Relaxed structures from a DFT study of the aqueous equilibrium [Cu(H2O)4]⁺ + C2H3N ⇌ [Cu(C2H3N)(H2O)3]⁺ + H2O; ligand, in any protonation state: acetonitrile

They can include metastable forms and fragments. Learned potentials proposed many of the starting structures.

A dissolved species (2 C, 1 Cu, 7 H, 1 N and 2 O atoms, charge +1, singlet), relaxed in B3LYP-D4 in a continuum of water:
13
pbc="F F F"
Cu 0.681 0.123 0.823
C -2.407 -0.488 -2.356
C -1.406 -0.29 -1.327
N -0.607 -0.134 -0.506
H -3.062 0.395 -2.407
H -3.007 -1.379 -2.117
H -1.908 -0.631 -3.327
O 1.341 1.803 1.871
O 1.916 -1.113 1.945
H 1.307 2.65 1.397
H 2.241 1.745 2.231
H 2.153 -1.966 1.547
H 2.758 -0.716 2.224

A dissolved species (2 C, 1 Cu, 9 H, 1 N and 3 O atoms, charge +1, singlet), relaxed in B3LYP-D4 in a continuum of water:
16
pbc="F F F"
Cu 0.053 -0.222 0.767
C -0.329 1.019 -3.536
C -0.208 0.617 -2.148
N -0.11 0.297 -1.04
H -1.391 1.154 -3.789
H 0.208 1.967 -3.693
H 0.106 0.242 -4.184
O 1.682 -1.454 1.548
O -1.422 -1.404 1.854
O 0.254 1.173 2.436
H -2.215 -1.619 1.339
H 0.292 2.105 2.169
H 2.386 -1.626 0.904
H -1.755 -0.934 2.635
H 1.079 1.022 2.925
H 1.371 -2.335 1.813

A dissolved species (2 C, 1 Cu, 5 H, 1 N and 1 O atoms, charge +1, singlet), relaxed in B3LYP-D4 in a continuum of water:
10
pbc="F F F"
Cu 0.66 -0.352 1.538
C -1.199 0.604 -2.383
C -0.598 0.293 -1.105
N -0.117 0.044 -0.085
H -1.533 -0.328 -2.864
H -2.062 1.27 -2.227
H -0.456 1.105 -3.022
O 1.425 -0.75 3.247
H 2.192 -0.211 3.51
H 1.688 -1.676 3.392

A dissolved species with 12 outer waters (2 C, 1 Cu, 33 H, 1 N and 15 O atoms, charge +1, singlet), relaxed in B3LYP-D4 in a continuum of water:
52
pbc="F F F"
Cu -1.001 0.194 -0.224
C -2.831 0.853 -4.284
C -2.242 0.694 -2.969
N -1.772 0.554 -1.92
H -3.8 1.367 -4.196
H -2.16 1.449 -4.922
H -2.983 -0.137 -4.739
O 0.585 -1.333 -0.323
O -2.187 -0.948 1.264
O -0.31 1.569 1.228
H -2.986 -1.307 0.796
H -0.061 2.44 0.84
H 1.476 -0.897 -0.312
H -2.49 -0.272 1.912
H 0.536 1.251 1.648
H 0.51 -1.867 0.499
O -0.158 -2.53 2.046
H -1 -2.037 1.862
H -0.399 -3.464 2.125
O -4.224 -1.899 -0.216
H -3.806 -2.188 -1.069
H -4.653 -2.692 0.138
O 0.889 3.821 0.232
H 0.562 4.726 0.12
H 1.559 3.85 0.964
O 1.638 -1.381 3.762
H 1.21 -1.168 4.605
H 0.941 -1.827 3.222
O 2.7 3.502 2.237
H 2.473 3.928 3.077
H 2.522 2.541 2.376
O 2.847 0.125 -0.306
H 3.725 -0.171 -0.64
H 2.551 0.876 -0.879
O 1.776 2.168 -1.793
H 0.976 1.777 -2.177
H 1.443 2.809 -1.121
O -2.491 1.274 2.865
H -2.229 1.179 3.793
H -1.663 1.518 2.385
O -3.062 -2.594 -2.584
H -3.31 -3.485 -2.871
H -2.071 -2.592 -2.573
O 5.31 -0.729 -1.228
H 5.324 -1.679 -1.422
H 6.016 -0.604 -0.574
O 2.078 0.83 2.21
H 1.982 0.046 2.807
H 2.469 0.501 1.364
O -0.326 -2.517 -2.599
H 0.047 -2.125 -1.77
H 0.073 -3.397 -2.665

A dissolved species with 12 outer waters (2 C, 1 Cu, 31 H, 1 N and 14 O atoms, charge +1, singlet), relaxed in B3LYP-D4 in a continuum of water:
49
pbc="F F F"
Cu -1.047 -0.462 -1.989
C -4.717 -2.656 -3.293
C -3.534 -1.932 -2.876
N -2.59 -1.353 -2.542
H -5.594 -1.994 -3.233
H -4.865 -3.524 -2.633
H -4.587 -3.001 -4.33
O -0.037 1.068 -1.258
O 0.77 -1.747 -1.966
H -0.293 1.98 -1.57
H 0.949 0.942 -1.313
H 0.966 -2.283 -2.749
H 1.541 -1.135 -1.83
O 3.413 -0.102 1.158
H 3.2 0.714 1.67
H 2.908 -0.824 1.599
O 0.077 -2.977 0.438
H 0.353 -2.588 -0.421
H 0.809 -2.765 1.062
O -3.029 2.885 -0.075
H -3.284 3.598 0.529
H -2.511 2.248 0.477
O -1.078 3.425 -1.927
H -1.81 3.352 -1.262
H -0.568 4.205 -1.66
O -1.812 -1.516 1.689
H -2.678 -1.949 1.651
H -1.189 -2.084 1.158
O 4.481 1.215 -2.968
H 4.856 0.536 -3.551
H 4.165 1.905 -3.573
O 1.934 -2.144 2.337
H 1.26 -1.77 2.968
H 2.442 -2.793 2.848
O 2.48 0.219 -1.343
H 3.197 0.57 -1.921
H 2.862 0.112 -0.428
O -0.057 -1.101 3.852
H -0.778 -1.279 3.208
H 0.06 -0.125 3.81
O -1.322 1.137 1.195
H -0.75 1.101 0.394
H -1.591 0.199 1.347
O 2.783 2.185 2.589
H 2.777 2.969 2.02
H 1.842 2.06 2.864
O 0.209 1.645 3.358
H -0.235 2.286 3.934
H -0.375 1.549 2.557
